Relaxed crystal structures

Sr3Co2O8 (R-3m), relaxed in r2SCAN+U:
{"group": "R-3m", "cell": {"a": 5.459, "c": 20.394}, "sites": [["Sr", "3a", 0, 0, 0], ["Sr", "6c", 0, 0, 0.2068], ["Co", "6c", 0, 0, 0.4068], ["O", "6c", 0, 0, 0.3254], ["O", "18h", 0.8326, 0.1674, 0.4351]]}

Sr3CoO5 (P63), relaxed in r2SCAN+U:
{"group": "P6_3", "cell": {"a": 7.421, "c": 5.876}, "sites": [["Sr", "6c", 0.0884, 0.3109, 0], ["Co", "2b", "1/3", "2/3", 0.4568], ["O", "2a", 0, 0, 0.254], ["O", "2b", "1/3", "2/3", 0.1526], ["O", "6c", 0.1165, 0.427, 0.5548]]}

Sr3CoO5 (P-3), relaxed in r2SCAN+U:
{"group": "P-3", "cell": {"a": 7.324, "c": 6.035}, "sites": [["Sr", "6g", 0.0857, 0.3134, 0.2367], ["Co", "2d", "1/3", "2/3", 0.7098], ["O", "1a", 0, 0, 0], ["O", "1b", 0, 0, 0.5], ["O", "2d", "1/3", "2/3", 0.4127], ["O", "6g", 0.1083, 0.431, 0.8085]]}

Sr3CoO5 (P-3), relaxed in r2SCAN:
{"group": "P-3", "cell": {"a": 7.319, "c": 6.034}, "sites": [["Sr", "6g", 0.0851, 0.3135, 0.2367], ["Co", "2d", "1/3", "2/3", 0.7096], ["O", "1a", 0, 0, 0], ["O", "1b", 0, 0, 0.5], ["O", "2d", "1/3", "2/3", 0.4125], ["O", "6g", 0.1078, 0.4313, 0.8083]]}
